Relaxed surfaces of RbBiSe2 (P63/mmc)

Miller indices refer to the conventional cell with roughly a = 4.3 Å, c = 16.0 Å. A slab's termination, or an adsorbate's site, needn't be the most stable one. Unless it was free, the lattice is the bulk crystal's, which may come from another functional.

A (0001) slab (8 Bi, 8 Rb and 16 Se atoms), relaxed in r2SCAN+rVV10 with the first 18 atoms held:
32
Lattice="4.2766 0 0 0 7.4073 0 0 0 47.9029" pbc="T T F"
Rb 0 2.469 15.951
Rb 2.138 6.173 15.951
Se 2.138 1.235 18.305
Se 0 4.938 18.305
Bi 0 0 19.951
Bi 2.138 3.704 19.951
Se 0 2.469 21.597
Se 2.138 6.173 21.597
Rb 2.138 1.235 23.951
Rb 0 4.938 23.951
Se 0 2.469 26.306
Se 2.138 6.173 26.306
Bi 0 0 27.952
Bi 2.138 3.704 27.952
Se 2.138 1.235 29.598
Se 0 4.938 29.598
Rb 0 2.469 31.952
Rb 2.138 6.173 31.952
Rb 2.138 1.25 8.324
Se 0 2.498 10.318
Se 2.138 6.138 10.29
Bi 0 7.385 11.9
Bi 2.138 3.707 11.999
Se 2.138 1.242 13.591
Se 0 4.938 13.606
Se 2.138 1.235 34.297
Se 0 4.946 34.312
Bi 0 0.004 35.904
Bi 2.138 3.681 36.003
Se 0 2.435 37.613
Se 2.138 6.202 37.585
Rb 0 4.954 39.578
